Relaxed surfaces of TiNb3N4 (Pm-3m)

Miller indices refer to the conventional cell with roughly a = 4.4 Å. A slab's termination, or an adsorbate's site, needn't be the most stable one. Unless it was free, the lattice is the bulk crystal's, which may come from another functional.

A (100) slab (8 N, 6 Nb and 2 Ti atoms), relaxed in r2SCAN with the first 8 atoms held:
16
Lattice="4.3734 0 0 0 4.3734 0 0 0 21.3401" pbc="T T F"
Ti 0 0 9.577
N 2.187 0 9.577
N 0 2.187 9.577
Nb 2.187 2.187 9.577
N 0 0 11.763
Nb 2.187 0 11.763
Nb 0 2.187 11.763
N 2.187 2.187 11.763
N 2.187 2.187 7.202
N 0 0 7.315
Nb 2.187 0 7.538
Nb 0 2.187 7.538
Ti 0 0 13.796
Nb 2.187 2.187 13.815
N 2.187 0 14.039
N 0 2.187 14.039

A (100) slab (8 N, 6 Nb and 2 Ti atoms), relaxed in r2SCAN with the first 8 atoms held:
16
Lattice="4.3734 0 0 0 4.3734 0 0 0 21.3401" pbc="T T F"
N 2.187 2.187 5.952
N 0 0 6.065
Nb 2.187 0 6.288
Nb 0 2.187 6.288
Ti 0 0 8.327
N 2.187 0 8.327
N 0 2.187 8.327
Nb 2.187 2.187 8.327
N 0 0 10.51
N 2.187 2.187 10.502
Nb 2.187 0 10.63
Nb 0 2.187 10.63
Ti 0 0 12.586
Nb 2.187 2.187 12.598
N 2.187 0 12.859
N 0 2.187 12.859

A (100) slab with H added as an adsorbate (1 H, 16 N, 12 Nb and 4 Ti atoms), relaxed in r2SCAN with the first 16 atoms held:
33
Lattice="4.3734 4.3734 0 -4.3734 4.3734 0 0 0 21.3401" pbc="T T F"
N -2.187 2.187 5.952
N 2.187 2.187 5.952
N 0 0 6.065
N 0 4.373 6.065
Nb 0 2.187 6.288
Nb -2.187 4.373 6.288
Nb 2.187 4.373 6.288
Nb 0 6.56 6.288
Ti 0 0 8.327
Nb -2.187 2.187 8.327
N 0 2.187 8.327
Nb 2.187 2.187 8.327
N -2.187 4.373 8.327
Ti 0 4.373 8.327
N 2.187 4.373 8.327
N 0 6.56 8.327
N -2.184 2.189 10.507
N 2.19 2.19 10.458
N -0.002 4.372 10.526
N 4.372 4.372 10.526
Nb 0.046 2.185 10.641
Nb 2.185 4.333 10.641
Nb -2.188 4.42 10.641
Nb -0.041 6.558 10.641
Nb -2.186 2.188 12.599
Ti 0 4.374 12.612
Ti 4.372 4.372 12.612
N -0.008 2.186 12.832
Nb 2.185 2.185 12.796
N -2.187 4.365 12.832
N 2.186 4.38 12.831
N 0.007 6.56 12.831
H 2.184 2.184 14.587

A (100) slab with H added as an adsorbate (1 H, 16 N, 12 Nb and 4 Ti atoms), relaxed in r2SCAN with the first 16 atoms held:
33
Lattice="4.3734 4.3734 0 -4.3734 4.3734 0 0 0 21.3401" pbc="T T F"
N 0 2.187 6.051
N -2.187 4.373 6.051
N 2.187 4.373 6.051
N 0 6.56 6.051
Ti 0 0 6.294
Nb -2.187 2.187 6.275
Nb 2.187 2.187 6.275
Ti 0 4.373 6.294
N 0 0 8.327
N -2.187 2.187 8.327
Nb 0 2.187 8.327
N 2.187 2.187 8.327
Nb -2.187 4.373 8.327
N 0 4.373 8.327
Nb 2.187 4.373 8.327
Nb 0 6.56 8.327
N 0 2.187 10.477
N -2.187 4.373 10.528
N 2.187 4.373 10.528
N 0 6.56 10.536
Ti 0 0.073 10.562
Ti 0 4.3 10.562
Nb -2.129 2.187 10.684
Nb 2.129 2.187 10.684
Nb -2.187 4.373 12.604
Nb 2.187 4.373 12.604
Nb 0 6.56 12.586
Nb 0 2.187 12.787
N 0 4.385 12.785
N 0 8.736 12.785
N -2.169 6.56 12.911
N 2.169 6.56 12.911
H 0 2.187 14.589

A (100) slab (16 N, 12 Nb and 4 Ti atoms), relaxed in r2SCAN with the first 16 atoms held:
32
Lattice="4.3734 4.3734 0 -4.3734 4.3734 0 0 0 21.3401" pbc="T T F"
N -2.187 2.187 5.952
N 2.187 2.187 5.952
N 0 0 6.065
N 0 4.373 6.065
Nb 0 2.187 6.288
Nb -2.187 4.373 6.288
Nb 2.187 4.373 6.288
Nb 0 6.56 6.288
Ti 0 0 8.327
Nb -2.187 2.187 8.327
N 0 2.187 8.327
Nb 2.187 2.187 8.327
N -2.187 4.373 8.327
Ti 0 4.373 8.327
N 2.187 4.373 8.327
N 0 6.56 8.327
N -2.054 2.32 10.491
N 2.319 2.319 10.49
N -0.057 4.316 10.513
N 4.316 4.316 10.512
Nb 0.127 2.125 10.593
Nb -2.248 4.501 10.593
Nb 2.125 4.501 10.593
Nb 0.128 6.499 10.593
Nb 2.16 2.16 12.565
Ti -0.007 4.366 12.562
Ti 4.366 4.366 12.562
Nb 2.161 6.534 12.565
N -0.02 2.188 12.817
N -2.186 4.353 12.817
N 2.187 4.353 12.817
N -0.02 6.561 12.817

A (100) slab with S added as an adsorbate (16 N, 12 Nb, 1 S and 4 Ti atoms), relaxed in r2SCAN with the first 16 atoms held:
33
Lattice="4.3734 4.3734 0 -4.3734 4.3734 0 0 0 21.3401" pbc="T T F"
N 0 2.187 6.051
N -2.187 4.373 6.051
N 2.187 4.373 6.051
N 0 6.56 6.051
Ti 0 0 6.294
Nb -2.187 2.187 6.275
Nb 2.187 2.187 6.275
Ti 0 4.373 6.294
N 0 0 8.327
N -2.187 2.187 8.327
Nb 0 2.187 8.327
N 2.187 2.187 8.327
Nb -2.187 4.373 8.327
N 0 4.373 8.327
Nb 2.187 4.373 8.327
Nb 0 6.56 8.327
Ti 0 0.076 10.526
Ti 0 4.294 10.52
N -2.186 4.377 10.515
N 2.186 4.377 10.515
N 0 6.558 10.512
N 0 2.185 10.571
Nb -2.162 2.188 10.65
Nb 2.162 2.188 10.65
Nb -2.197 4.367 12.58
Nb 2.197 4.367 12.58
Nb 0 6.56 12.572
N 0 0.043 12.704
N 0 4.341 12.7
N -2.147 2.182 12.825
N 2.147 2.182 12.825
Nb 0 2.199 13.25
S 0 2.208 15.419

A (100) slab with S added as an adsorbate (16 N, 12 Nb, 1 S and 4 Ti atoms), relaxed in r2SCAN with the first 16 atoms held:
33
Lattice="4.3734 4.3734 0 -4.3734 4.3734 0 0 0 21.3401" pbc="T T F"
N 0 2.187 6.051
N -2.187 4.373 6.051
N 2.187 4.373 6.051
N 0 6.56 6.051
Ti 0 0 6.294
Nb -2.187 2.187 6.275
Nb 2.187 2.187 6.275
Ti 0 4.373 6.294
N 0 0 8.327
N -2.187 2.187 8.327
Nb 0 2.187 8.327
N 2.187 2.187 8.327
Nb -2.187 4.373 8.327
N 0 4.373 8.327
Nb 2.187 4.373 8.327
Nb 0 6.56 8.327
Ti 4.37 4.37 10.442
Nb 2.15 2.15 10.502
N 2.18 4.364 10.513
N -0.009 6.553 10.513
N -0.022 2.184 10.623
N -2.19 4.352 10.623
Ti -0.016 4.357 10.578
Nb -2.177 2.196 10.743
N 2.269 2.269 12.521
N 4.303 4.303 12.469
Nb 2.154 4.512 12.58
Nb 0.139 6.528 12.58
Nb 0.011 2.123 12.837
N -0.033 4.34 12.827
Nb -2.25 4.385 12.837
N -2.122 2.252 13.052
S 1.043 1.043 14.82

A (100) slab (16 N, 12 Nb and 4 Ti atoms), relaxed in r2SCAN with the first 16 atoms held:
32
Lattice="4.3734 4.3734 0 -4.3734 4.3734 0 0 0 21.3401" pbc="T T F"
N 0 2.187 6.051
N -2.187 4.373 6.051
N 2.187 4.373 6.051
N 0 6.56 6.051
Ti 0 0 6.294
Nb -2.187 2.187 6.275
Nb 2.187 2.187 6.275
Ti 0 4.373 6.294
N 0 0 8.327
N -2.187 2.187 8.327
Nb 0 2.187 8.327
N 2.187 2.187 8.327
Nb -2.187 4.373 8.327
N 0 4.373 8.327
Nb 2.187 4.373 8.327
Nb 0 6.56 8.327
N 0 2.189 10.519
N -2.187 4.377 10.519
N 2.187 4.377 10.519
N 0 6.562 10.519
Ti 0 0.001 10.555
Ti 0 4.375 10.553
Nb -2.187 2.19 10.666
Nb 2.187 2.19 10.666
Nb 0 2.189 12.589
Nb -2.187 4.375 12.589
Nb 2.187 4.375 12.589
Nb 0 6.563 12.589
N 0 0.003 12.839
N 0 4.377 12.837
N -2.187 2.189 12.946
N 2.187 2.189 12.946

A (100) slab (8 N, 6 Nb and 2 Ti atoms), relaxed in RPBE with the first 8 atoms held:
16
Lattice="4.4063 0 0 0 4.4063 0 0 0 21.3895" pbc="T T F"
N 0 0 9.593
Nb 2.203 0 9.593
Nb 0 2.203 9.593
N 2.203 2.203 9.593
Ti 0 0 11.796
N 2.203 0 11.796
N 0 2.203 11.796
Nb 2.203 2.203 11.796
N 2.203 0 7.291
N 0 2.203 7.291
Ti 0 0 7.546
Nb 2.203 2.203 7.529
Nb 2.203 0 13.849
Nb 0 2.203 13.849
N 0 0 14.095
N 2.203 2.203 14.191

A (100) slab (8 N, 6 Nb and 2 Ti atoms), relaxed in RPBE with the first 8 atoms held:
16
Lattice="4.4063 0 0 0 4.4063 0 0 0 21.3895" pbc="T T F"
N 2.203 0 6.041
N 0 2.203 6.041
Ti 0 0 6.296
Nb 2.203 2.203 6.279
N 0 0 8.343
Nb 2.203 0 8.343
Nb 0 2.203 8.343
N 2.203 2.203 8.343
Ti 0 0 10.573
N 2.203 0 10.558
N 0 2.203 10.558
Nb 2.203 2.203 10.679
Nb 2.203 0 12.633
Nb 0 2.203 12.633
N 0 0 12.879
N 2.203 2.203 12.999

A (100) slab (8 N, 6 Nb and 2 Ti atoms), relaxed in RPBE with the first 8 atoms held:
16
Lattice="4.4063 0 0 0 4.4063 0 0 0 21.3895" pbc="T T F"
N 2.203 2.203 5.948
N 0 0 6.045
Nb 2.203 0 6.291
Nb 0 2.203 6.291
Ti 0 0 8.343
N 2.203 0 8.343
N 0 2.203 8.343
Nb 2.203 2.203 8.343
N 2.203 2.203 10.544
N 0 0 10.551
Nb 2.203 0 10.653
Nb 0 2.203 10.653
Ti 0 0 12.634
Nb 2.203 2.203 12.646
N 2.203 0 12.908
N 0 2.203 12.908

A (100) slab with H added as an adsorbate (1 H, 16 N, 12 Nb and 4 Ti atoms), relaxed in RPBE with the first 16 atoms held:
33
Lattice="4.4063 4.4063 0 -4.4063 4.4063 0 0 0 21.3895" pbc="T T F"
N -2.203 2.203 5.948
N 2.203 2.203 5.948
N 0 0 6.045
N 0 4.406 6.045
Nb 0 2.203 6.291
Nb -2.203 4.406 6.291
Nb 2.203 4.406 6.291
Nb 0 6.609 6.291
Ti 0 0 8.343
Nb -2.203 2.203 8.343
N 0 2.203 8.343
Nb 2.203 2.203 8.343
N -2.203 4.406 8.343
Ti 0 4.406 8.343
N 2.203 4.406 8.343
N 0 6.609 8.343
N 2.202 2.202 10.493
N 2.202 6.608 10.545
N 0 0 10.562
N 0 4.407 10.562
Nb 0.043 2.203 10.671
Nb -2.203 4.449 10.671
Nb 2.204 4.361 10.671
Nb -0.046 6.61 10.671
Nb 2.202 6.608 12.646
Ti 0.001 0.001 12.659
Ti 0 4.407 12.659
Nb 2.202 2.202 12.843
N -0.01 2.204 12.886
N -2.203 4.396 12.886
N 2.204 4.415 12.886
N 0.009 6.61 12.886
H 2.203 2.203 14.647

A (100) slab with H added as an adsorbate (1 H, 16 N, 12 Nb and 4 Ti atoms), relaxed in RPBE with the first 16 atoms held:
33
Lattice="4.4063 4.4063 0 -4.4063 4.4063 0 0 0 21.3895" pbc="T T F"
N 0 2.203 6.041
N -2.203 4.406 6.041
N 2.203 4.406 6.041
N 0 6.609 6.041
Ti 0 0 6.296
Nb -2.203 2.203 6.279
Nb 2.203 2.203 6.279
Ti 0 4.406 6.296
N 0 0 8.343
N -2.203 2.203 8.343
Nb 0 2.203 8.343
N 2.203 2.203 8.343
Nb -2.203 4.406 8.343
N 0 4.406 8.343
Nb 2.203 4.406 8.343
Nb 0 6.609 8.343
N 0 2.203 10.512
Ti 0 0.071 10.599
Ti 0 4.335 10.599
N -2.203 4.406 10.565
N 2.203 4.406 10.565
N 0 6.609 10.57
Nb -2.143 2.203 10.708
Nb 2.143 2.203 10.708
Nb 0 6.609 12.631
Nb -2.203 4.406 12.65
Nb 2.203 4.406 12.65
Nb 0 2.203 12.838
N 0 4.42 12.854
N 0 8.799 12.854
N -2.184 6.609 12.959
N 2.184 6.609 12.959
H 0 2.203 14.653

A (100) slab with OH added as an adsorbate (1 H, 16 N, 12 Nb, 1 O and 4 Ti atoms), relaxed in RPBE with the first 16 atoms held:
34
Lattice="4.4063 4.4063 0 -4.4063 4.4063 0 0 0 21.3895" pbc="T T F"
N -2.203 2.203 5.948
N 2.203 2.203 5.948
N 0 0 6.045
N 0 4.406 6.045
Nb 0 2.203 6.291
Nb -2.203 4.406 6.291
Nb 2.203 4.406 6.291
Nb 0 6.609 6.291
Ti 0 0 8.343
Nb -2.203 2.203 8.343
N 0 2.203 8.343
Nb 2.203 2.203 8.343
N -2.203 4.406 8.343
Ti 0 4.406 8.343
N 2.203 4.406 8.343
N 0 6.609 8.343
N -0.001 0.012 10.538
N 0.008 4.418 10.539
N 2.197 6.589 10.519
Nb 0.005 2.217 10.635
Nb -2.2 4.42 10.607
N -2.208 6.591 10.574
Nb -0.016 6.623 10.634
Nb 2.207 4.354 10.706
Ti -0.007 4.4 12.62
Nb 2.206 6.53 12.623
Ti 0.007 8.804 12.619
N 0.001 2.194 12.834
N -2.202 4.383 12.777
N 0 6.601 12.831
Nb 2.202 2.293 12.931
N 2.204 4.418 12.973
O -2.202 6.548 14.908
H 2.207 2.939 15.459

A (100) slab (16 N, 12 Nb and 4 Ti atoms), relaxed in RPBE with the first 16 atoms held:
32
Lattice="4.4063 4.4063 0 -4.4063 4.4063 0 0 0 21.3895" pbc="T T F"
N 0 2.203 6.041
N -2.203 4.406 6.041
N 2.203 4.406 6.041
N 0 6.609 6.041
Ti 0 0 6.296
Nb -2.203 2.203 6.279
Nb 2.203 2.203 6.279
Ti 0 4.406 6.296
N 0 0 8.343
N -2.203 2.203 8.343
Nb 0 2.203 8.343
N 2.203 2.203 8.343
Nb -2.203 4.406 8.343
N 0 4.406 8.343
Nb 2.203 4.406 8.343
Nb 0 6.609 8.343
Ti 0.001 0 10.587
N 0.005 2.203 10.557
N -2.202 4.406 10.557
Ti 0.001 4.406 10.587
N 2.204 4.407 10.557
N 0.006 6.609 10.557
Nb -2.198 2.203 10.689
Nb -2.199 6.609 10.686
Nb -0.001 2.203 12.637
Nb -2.201 4.404 12.637
Nb 2.205 4.409 12.637
Nb 0.004 6.609 12.637
N -4.403 4.406 12.9
N 0.003 4.406 12.9
N -2.201 2.203 12.997
N -2.201 6.609 12.988

A (100) slab (16 N, 12 Nb and 4 Ti atoms), relaxed in RPBE with the first 16 atoms held:
32
Lattice="4.4063 4.4063 0 -4.4063 4.4063 0 0 0 21.3895" pbc="T T F"
N -2.203 2.203 5.948
N 2.203 2.203 5.948
N 0 0 6.045
N 0 4.406 6.045
Nb 0 2.203 6.291
Nb -2.203 4.406 6.291
Nb 2.203 4.406 6.291
Nb 0 6.609 6.291
Ti 0 0 8.343
Nb -2.203 2.203 8.343
N 0 2.203 8.343
Nb 2.203 2.203 8.343
N -2.203 4.406 8.343
Ti 0 4.406 8.343
N 2.203 4.406 8.343
N 0 6.609 8.343
N 0.003 4.411 10.548
N -2.213 6.596 10.537
N 2.193 6.595 10.537
N 0.003 0.005 10.55
Nb -0.009 2.209 10.656
Nb -2.199 4.393 10.656
Nb 2.205 4.393 10.656
Nb -0.01 6.614 10.657
Ti 0 4.404 12.637
Ti 4.402 4.403 12.637
Nb -2.204 6.607 12.642
Nb 2.202 6.607 12.642
N -0.003 2.198 12.911
N -2.207 4.403 12.912
N 2.2 4.402 12.911
N -0.002 6.605 12.912

A (100) slab with CO added as an adsorbate (1 C, 16 N, 12 Nb, 1 O and 4 Ti atoms), relaxed in RPBE with the first 16 atoms held:
34
Lattice="4.4063 4.4063 0 -4.4063 4.4063 0 0 0 21.3895" pbc="T T F"
N -2.203 2.203 5.948
N 2.203 2.203 5.948
N 0 0 6.045
N 0 4.406 6.045
Nb 0 2.203 6.291
Nb -2.203 4.406 6.291
Nb 2.203 4.406 6.291
Nb 0 6.609 6.291
Ti 0 0 8.343
Nb -2.203 2.203 8.343
N 0 2.203 8.343
Nb 2.203 2.203 8.343
N -2.203 4.406 8.343
Ti 0 4.406 8.343
N 2.203 4.406 8.343
N 0 6.609 8.343
N -2.203 2.202 10.509
N -2.203 6.609 10.541
N -0.001 0.001 10.551
N -0.001 4.407 10.551
Nb -0.025 2.204 10.668
Nb -2.204 4.38 10.667
Nb 2.203 4.431 10.668
Nb 0.026 6.61 10.667
Ti -0.001 0.001 12.632
Nb 2.203 2.204 12.641
Ti -0.001 4.407 12.632
Nb -2.204 2.204 12.795
N 0.029 2.204 12.879
N -2.204 4.437 12.879
N 2.203 4.378 12.879
N -0.03 6.61 12.879
C -2.206 2.208 14.947
O -2.207 2.21 16.105

A (100) slab with CO added as an adsorbate (1 C, 16 N, 12 Nb, 1 O and 4 Ti atoms), relaxed in RPBE with the first 16 atoms held:
34
Lattice="4.4063 4.4063 0 -4.4063 4.4063 0 0 0 21.3895" pbc="T T F"
N 0 2.203 6.041
N -2.203 4.406 6.041
N 2.203 4.406 6.041
N 0 6.609 6.041
Ti 0 0 6.296
Nb -2.203 2.203 6.279
Nb 2.203 2.203 6.279
Ti 0 4.406 6.296
N 0 0 8.343
N -2.203 2.203 8.343
Nb 0 2.203 8.343
N 2.203 2.203 8.343
Nb -2.203 4.406 8.343
N 0 4.406 8.343
Nb 2.203 4.406 8.343
Nb 0 6.609 8.343
N -0.003 2.205 10.533
Ti -0.005 0.054 10.601
N -2.207 4.406 10.557
Ti -0.005 4.356 10.602
N 2.199 4.406 10.557
N -0.003 6.611 10.563
Nb -2.168 2.203 10.701
Nb 2.162 2.203 10.703
Nb -2.205 4.409 12.634
Nb 2.201 4.406 12.634
Nb -0.004 6.611 12.625
Nb -0.003 2.206 12.816
N -0.004 4.448 12.837
N -0.004 8.776 12.836
N 2.166 6.611 12.949
N -2.173 6.611 12.952
C 0.01 2.208 14.965
O 0.023 2.211 16.127

A (100) slab with F added as an adsorbate (1 F, 16 N, 12 Nb and 4 Ti atoms), relaxed in r2SCAN with the first 16 atoms held:
33
Lattice="4.3734 4.3734 0 -4.3734 4.3734 0 0 0 21.3401" pbc="T T F"
N -2.187 2.187 5.952
N 2.187 2.187 5.952
N 0 0 6.065
N 0 4.373 6.065
Nb 0 2.187 6.288
Nb -2.187 4.373 6.288
Nb 2.187 4.373 6.288
Nb 0 6.56 6.288
Ti 0 0 8.327
Nb -2.187 2.187 8.327
N 0 2.187 8.327
Nb 2.187 2.187 8.327
N -2.187 4.373 8.327
Ti 0 4.373 8.327
N 2.187 4.373 8.327
N 0 6.56 8.327
N -2.187 2.186 10.475
N 2.186 2.186 10.539
N 0 4.373 10.511
N 4.373 4.373 10.511
Nb 0.014 2.186 10.62
Nb -2.187 4.387 10.62
Nb 2.186 4.359 10.62
Nb -0.015 6.56 10.62
Ti 0 0 12.588
Ti 0 4.373 12.587
Nb 2.186 6.56 12.579
N -0.005 2.186 12.799
Nb 2.186 2.186 12.837
N -2.187 4.368 12.799
N 2.187 4.377 12.798
N 0.004 6.56 12.798
F 2.186 2.186 14.751

A (100) slab with F added as an adsorbate (1 F, 16 N, 12 Nb and 4 Ti atoms), relaxed in r2SCAN with the first 16 atoms held:
33
Lattice="4.3734 4.3734 0 -4.3734 4.3734 0 0 0 21.3401" pbc="T T F"
N 0 2.187 6.051
N -2.187 4.373 6.051
N 2.187 4.373 6.051
N 0 6.56 6.051
Ti 0 0 6.294
Nb -2.187 2.187 6.275
Nb 2.187 2.187 6.275
Ti 0 4.373 6.294
N 0 0 8.327
N -2.187 2.187 8.327
Nb 0 2.187 8.327
N 2.187 2.187 8.327
Nb -2.187 4.373 8.327
N 0 4.373 8.327
Nb 2.187 4.373 8.327
Nb 0 6.56 8.327
N 0.002 2.187 10.524
N -2.187 4.368 10.514
Ti -0.001 4.398 10.538
N 2.186 4.379 10.514
Ti -0.001 8.723 10.538
Nb -2.159 6.56 10.583
N 0.002 6.56 10.557
Nb 2.154 6.56 10.714
Nb -0.088 2.187 12.579
Nb -2.197 4.32 12.582
Nb 2.176 4.427 12.582
N 2.165 2.187 12.731
N -0.01 4.368 12.736
N 4.364 4.379 12.736
Nb 0.099 6.56 12.812
N -2.15 2.187 13.018
F -0.061 6.56 14.732
